Relaxed surfaces of MoMnP (P-62m)

Miller indices refer to the conventional cell with roughly a = 6.0 Å, c = 3.6 Å. A slab's termination, or an adsorbate's site, needn't be the most stable one. Unless it was free, the lattice is the bulk crystal's, which may come from another functional.

A (11-21) slab (24 Mn, 24 Mo and 24 P atoms), relaxed in RPBE with the first 36 atoms held:
72
Lattice="9.5334 0 0 0 10.3886 0 0 0 22.7655" pbc="T T F"
P 0.452 1.73 9.622
P 5.218 3.464 9.622
P 5.218 6.925 9.622
P 0.452 8.658 9.622
Mo 3.007 2.124 9.834
Mo 7.774 3.07 9.834
Mo 7.774 7.319 9.834
Mo 3.007 8.264 9.834
Mn 5.681 1.294 10.192
Mn 0.914 3.9 10.192
Mn 0.914 6.489 10.192
Mn 5.681 9.094 10.192
Mo 8.209 0 10.37
Mo 3.442 5.194 10.37
Mn 1.417 0 10.812
P 3.783 0 10.79
Mn 6.183 5.194 10.812
P 8.549 5.194 10.79
P 7.109 1.73 11.954
P 2.342 3.464 11.954
P 2.342 6.925 11.954
P 7.109 8.658 11.954
Mo 0.131 2.124 12.166
Mo 4.898 3.07 12.166
Mo 4.898 7.319 12.166
Mo 0.131 8.264 12.166
Mn 2.805 1.294 12.524
Mn 7.572 3.9 12.524
Mn 7.572 6.489 12.524
Mn 2.805 9.094 12.524
Mo 5.332 0 12.702
Mo 0.566 5.194 12.702
P 0.906 0 13.122
Mn 8.074 0 13.144
Mn 3.307 5.194 13.144
P 5.673 5.194 13.122
P 3.183 1.76 7.254
P 7.949 3.435 7.254
P 7.949 6.954 7.254
P 3.183 8.629 7.254
Mn 8.534 1.252 7.741
Mo 5.819 2.246 7.728
Mo 1.052 2.948 7.728
Mn 3.768 3.943 7.741
Mn 3.768 6.446 7.741
Mo 1.052 7.441 7.728
Mo 5.819 8.142 7.728
Mn 8.534 9.137 7.741
Mo 1.524 0 8.177
Mo 6.29 5.194 8.177
P 6.635 0 8.348
P 1.868 5.194 8.348
Mn 4.266 0 8.354
Mn 9.032 5.194 8.354
Mo 7.077 2.104 14.357
Mo 2.311 3.091 14.357
Mo 2.311 7.298 14.357
Mo 7.077 8.285 14.357
P 4.483 1.772 14.499
P 9.25 3.422 14.499
P 9.25 6.966 14.499
P 4.483 8.617 14.499
Mo 2.779 0 14.709
Mo 7.546 5.194 14.709
Mn 0.274 1.281 15.013
Mn 5.041 3.913 15.013
Mn 5.041 6.475 15.013
Mn 0.274 9.108 15.013
Mn 5.65 0 15.41
Mn 0.883 5.194 15.41
P 7.921 0 15.578
P 3.154 5.194 15.578

A (11-21) slab (24 Mn, 24 Mo and 24 P atoms), relaxed in RPBE with the first 40 atoms held:
72
Lattice="9.5334 0 0 0 10.3886 0 0 0 22.7655" pbc="T T F"
P 7.921 0 5.938
P 3.154 5.194 5.938
Mn 5.65 0 6.106
Mn 0.883 5.194 6.106
Mn 0.274 1.281 6.502
Mn 5.041 3.913 6.502
Mn 5.041 6.475 6.502
Mn 0.274 9.108 6.502
Mo 2.779 0 6.806
Mo 7.546 5.194 6.806
P 4.483 1.772 7.016
P 9.25 3.422 7.016
P 9.25 6.966 7.016
P 4.483 8.617 7.016
Mo 7.077 2.104 7.158
Mo 2.311 3.091 7.158
Mo 2.311 7.298 7.158
Mo 7.077 8.285 7.158
P 0.906 0 8.393
Mn 8.074 0 8.372
Mn 3.307 5.194 8.372
P 5.673 5.194 8.393
Mo 5.332 0 8.814
Mo 0.566 5.194 8.814
Mn 2.805 1.294 8.991
Mn 7.572 3.9 8.991
Mn 7.572 6.489 8.991
Mn 2.805 9.094 8.991
Mo 0.131 2.124 9.35
Mo 4.898 3.07 9.35
Mo 4.898 7.319 9.35
Mo 0.131 8.264 9.35
P 7.109 1.73 9.562
P 2.342 3.464 9.562
P 2.342 6.925 9.562
P 7.109 8.658 9.562
Mn 1.417 0 10.704
P 3.783 0 10.725
Mn 6.183 5.194 10.704
P 8.549 5.194 10.725
Mo 8.204 0 11.165
Mo 3.438 5.194 11.165
Mn 5.733 1.25 11.313
Mn 0.966 3.944 11.313
Mn 0.966 6.444 11.313
Mn 5.733 9.138 11.313
Mo 3.078 2.133 11.721
Mo 7.845 3.061 11.721
Mo 7.845 7.328 11.721
Mo 3.078 8.255 11.721
P 0.437 1.733 11.767
P 5.204 3.462 11.767
P 5.204 6.927 11.767
P 0.437 8.656 11.767
Mn 4.237 0 13.175
P 6.605 0 13.2
P 1.838 5.194 13.2
Mn 9.004 5.194 13.175
Mo 1.469 0 13.285
Mo 6.236 5.194 13.285
Mo 5.753 2.27 13.71
Mo 0.986 2.924 13.71
Mo 0.986 7.465 13.71
Mo 5.753 8.118 13.71
Mn 8.501 1.255 13.765
Mn 3.735 3.939 13.765
Mn 3.735 6.449 13.765
Mn 8.501 9.133 13.765
P 3.125 1.755 14.257
P 7.892 3.439 14.257
P 7.892 6.95 14.257
P 3.125 8.633 14.257

A (11-21) slab with N added as an adsorbate (24 Mn, 24 Mo, 1 N and 24 P atoms, net moment 0.4 μB), relaxed in RPBE with the first 40 atoms held:
73
Lattice="9.5334 0 0 0 10.3886 0 0 0 22.7655" pbc="T T F"
P 7.921 0 5.938
P 3.154 5.194 5.938
Mn 5.65 0 6.106
Mn 0.883 5.194 6.106
Mn 0.274 1.281 6.502
Mn 5.041 3.913 6.502
Mn 5.041 6.475 6.502
Mn 0.274 9.108 6.502
Mo 2.779 0 6.806
Mo 7.546 5.194 6.806
P 4.483 1.772 7.016
P 9.25 3.422 7.016
P 9.25 6.966 7.016
P 4.483 8.617 7.016
Mo 7.077 2.104 7.158
Mo 2.311 3.091 7.158
Mo 2.311 7.298 7.158
Mo 7.077 8.285 7.158
P 0.906 0 8.393
Mn 8.074 0 8.372
Mn 3.307 5.194 8.372
P 5.673 5.194 8.393
Mo 5.332 0 8.814
Mo 0.566 5.194 8.814
Mn 2.805 1.294 8.991
Mn 7.572 3.9 8.991
Mn 7.572 6.489 8.991
Mn 2.805 9.094 8.991
Mo 0.131 2.124 9.35
Mo 4.898 3.07 9.35
Mo 4.898 7.319 9.35
Mo 0.131 8.264 9.35
P 7.109 1.73 9.562
P 2.342 3.464 9.562
P 2.342 6.925 9.562
P 7.109 8.658 9.562
Mn 1.417 0 10.704
P 3.783 0 10.725
Mn 6.183 5.194 10.704
P 8.549 5.194 10.725
Mo 8.215 0 11.153
Mo 3.44 5.194 11.151
Mn 5.746 1.249 11.313
Mn 0.96 3.944 11.303
Mn 0.96 6.444 11.303
Mn 5.746 9.139 11.313
Mo 3.096 2.149 11.714
Mo 7.848 3.063 11.732
Mo 7.848 7.325 11.732
Mo 3.096 8.24 11.714
P 0.446 1.731 11.77
P 5.237 3.488 11.78
P 5.237 6.901 11.78
P 0.446 8.657 11.77
Mn 4.272 0 13.148
P 6.665 0 13.186
P 1.886 5.194 13.162
Mn 9.066 5.194 13.179
Mo 1.503 0 13.274
Mo 6.319 5.194 13.425
Mo 5.798 2.226 13.693
Mo 1.054 2.926 13.698
Mo 1.054 7.463 13.698
Mo 5.798 8.163 13.693
Mn 8.558 1.246 13.769
Mn 3.796 3.951 13.754
Mn 3.796 6.437 13.754
Mn 8.558 9.143 13.769
P 3.181 1.764 14.24
P 3.181 8.625 14.239
P 7.976 3.413 14.262
P 7.976 6.976 14.262
N 4.801 5.194 14.669

A (11-21) slab with N added as an adsorbate (24 Mn, 24 Mo, 1 N and 24 P atoms, net moment 0.5 μB), relaxed in RPBE with the first 40 atoms held:
73
Lattice="9.5334 0 0 0 10.3886 0 0 0 22.7655" pbc="T T F"
P 3.183 1.76 6.004
P 7.949 3.435 6.004
P 7.949 6.954 6.004
P 3.183 8.629 6.004
Mn 8.534 1.252 6.491
Mo 5.819 2.246 6.478
Mo 1.052 2.948 6.478
Mn 3.768 3.943 6.491
Mn 3.768 6.446 6.491
Mo 1.052 7.441 6.478
Mo 5.819 8.142 6.478
Mn 8.534 9.137 6.491
Mo 1.524 0 6.927
Mo 6.29 5.194 6.927
Mn 4.266 0 7.104
P 6.635 0 7.098
P 1.868 5.194 7.098
Mn 9.032 5.194 7.104
P 0.452 1.73 8.372
P 5.218 3.464 8.372
P 5.218 6.925 8.372
P 0.452 8.658 8.372
Mo 3.007 2.124 8.584
Mo 7.774 3.07 8.584
Mo 7.774 7.319 8.584
Mo 3.007 8.264 8.584
Mn 5.681 1.294 8.942
Mn 0.914 3.9 8.942
Mn 0.914 6.489 8.942
Mn 5.681 9.094 8.942
Mo 8.209 0 9.12
Mo 3.442 5.194 9.12
P 3.783 0 9.54
P 8.549 5.194 9.54
Mn 1.417 0 9.562
Mn 6.183 5.194 9.562
P 7.109 1.73 10.704
P 2.342 3.464 10.704
P 2.342 6.925 10.704
P 7.109 8.658 10.704
Mo 0.094 2.154 10.979
Mo 4.861 3.052 11.03
Mo 4.861 7.336 11.031
Mo 0.094 8.235 10.979
Mn 2.834 1.276 11.247
Mn 2.834 9.113 11.246
Mn 7.605 3.914 11.264
Mn 7.605 6.474 11.264
Mo 5.289 0 11.548
Mo 0.553 5.194 11.518
P 0.908 0 11.806
Mn 8.107 0 11.924
Mn 3.413 5.194 11.927
P 5.735 5.194 11.86
Mo 7.072 2.113 13.097
Mo 2.327 3.088 13.111
Mo 2.327 7.301 13.111
Mo 7.071 8.277 13.096
P 4.483 1.801 13.336
P 9.236 3.433 13.253
P 9.235 6.956 13.252
P 4.483 8.589 13.336
Mo 2.771 0.001 13.435
Mo 7.46 5.195 13.631
Mn 0.291 1.281 13.734
Mn 0.291 9.108 13.735
Mn 5.024 3.953 13.954
Mn 5.023 6.437 13.956
Mn 5.658 0.001 14.18
Mn 0.798 5.195 14.213
P 7.933 0 14.335
P 3.044 5.194 14.305
N 6.107 5.195 14.928

A (11-21) slab (24 Mn, 24 Mo and 24 P atoms), relaxed in RPBE with the first 40 atoms held:
72
Lattice="9.5334 0 0 0 10.3886 0 0 0 22.7655" pbc="T T F"
P 3.183 1.76 6.004
P 7.949 3.435 6.004
P 7.949 6.954 6.004
P 3.183 8.629 6.004
Mn 8.534 1.252 6.491
Mo 5.819 2.246 6.478
Mo 1.052 2.948 6.478
Mn 3.768 3.943 6.491
Mn 3.768 6.446 6.491
Mo 1.052 7.441 6.478
Mo 5.819 8.142 6.478
Mn 8.534 9.137 6.491
Mo 1.524 0 6.927
Mo 6.29 5.194 6.927
Mn 4.266 0 7.104
P 6.635 0 7.098
P 1.868 5.194 7.098
Mn 9.032 5.194 7.104
P 0.452 1.73 8.372
P 5.218 3.464 8.372
P 5.218 6.925 8.372
P 0.452 8.658 8.372
Mo 3.007 2.124 8.584
Mo 7.774 3.07 8.584
Mo 7.774 7.319 8.584
Mo 3.007 8.264 8.584
Mn 5.681 1.294 8.942
Mn 0.914 3.9 8.942
Mn 0.914 6.489 8.942
Mn 5.681 9.094 8.942
Mo 8.209 0 9.12
Mo 3.442 5.194 9.12
P 3.783 0 9.54
P 8.549 5.194 9.54
Mn 1.417 0 9.562
Mn 6.183 5.194 9.562
P 7.109 1.73 10.704
P 2.342 3.464 10.704
P 2.342 6.925 10.704
P 7.109 8.658 10.704
Mo 0.094 2.156 11.007
Mo 4.86 3.038 11.007
Mo 4.86 7.351 11.007
Mo 0.094 8.232 11.007
Mn 2.841 1.282 11.255
Mn 7.608 3.913 11.256
Mn 7.608 6.476 11.256
Mn 2.841 9.107 11.255
Mo 5.307 0 11.547
Mo 0.54 5.194 11.548
P 0.933 0 11.807
P 5.699 5.194 11.807
Mn 8.14 0 11.924
Mn 3.374 5.194 11.925
Mo 7.127 2.106 13.123
Mo 2.36 3.089 13.123
Mo 2.36 7.3 13.123
Mo 7.127 8.283 13.123
P 4.516 1.767 13.324
P 9.283 3.428 13.325
P 9.283 6.961 13.325
P 4.516 8.622 13.324
Mo 2.791 0 13.45
Mo 7.557 5.194 13.451
Mn 0.338 1.273 13.738
Mn 5.104 3.921 13.739
Mn 5.104 6.467 13.739
Mn 0.337 9.116 13.738
Mn 5.71 0 14.182
Mn 0.943 5.194 14.182
P 7.983 0 14.346
P 3.217 5.194 14.347
